Relaxed point defects in PbLi2Cd21Se24 (R3)

Each is one defect in a periodic cell, named by the atoms that it adds and removes. Nearby atoms may have rearranged, and its site needn't be the most stable one. Unless it was free, the lattice is the bulk crystal's, which may come from another functional.

One interstitial Ag atom (AgCd21Li2PbSe24, net moment 1 μB), relaxed in r2SCAN+rVV10 with the lattice free:
49
Lattice="-7.4615 4.3324 7.0169 0.0161 -8.6503 7.025 0.0463 0.0135 21.0917" pbc="T T T"
Se -0.112 0.007 2.653
Se -1.172 -2.032 6.16
Cd -3.649 -2.203 6.985
Cd 0.013 -4.166 7.053
Se 0.02 -4.305 9.687
Se -3.666 -2.134 9.659
Cd -4.911 0.019 10.526
Cd -1.277 -6.39 10.624
Cd -1.182 -2.11 10.622
Se -1.094 -6.56 13.216
Se -4.774 -4.309 13.152
Se -1.11 -2.042 13.242
Se -4.963 0.002 13.176
Cd -0.041 -4.298 14.007
Cd -3.58 -2.076 14.029
Cd -3.556 -6.53 14.057
Cd -3.71 2.13 14.103
Se -7.371 4.23 16.512
Se -3.649 -6.438 16.72
Se 0.009 -4.36 16.7
Se -3.732 -2.142 16.682
Cd -1.048 -6.693 17.51
Cd -5.064 -4.292 17.485
Cd -1.19 -2.119 17.458
Cd -4.949 0.041 17.575
Ag -2.517 -4.591 18.966
Se -1.157 -6.597 20.223
Se -4.977 -4.35 20.169
Se -1.329 -2.369 20.174
Se -4.946 0.045 20.222
Li -7.413 -4.317 21.027
Pb 0.029 -0.003 20.958
Cd -3.871 -2.157 21.146
Li -7.396 4.319 21.162
Se -3.7 2.182 23.731
Se -3.684 -6.439 23.756
Se -3.734 -2.162 23.762
Cd -1.174 -6.487 24.552
Cd -4.959 0.031 24.61
Cd -5.008 -4.317 24.701
Cd -1.263 -2.229 24.667
Se -1.253 -6.309 27.224
Se -5.031 -4.244 27.311
Se -4.872 0.031 27.257
Cd -3.789 -6.382 28.109
Cd -7.328 -0.139 28.14
Se -7.399 -4.293 30.731
Se -7.376 0.032 30.762
Cd -4.914 -4.268 31.555
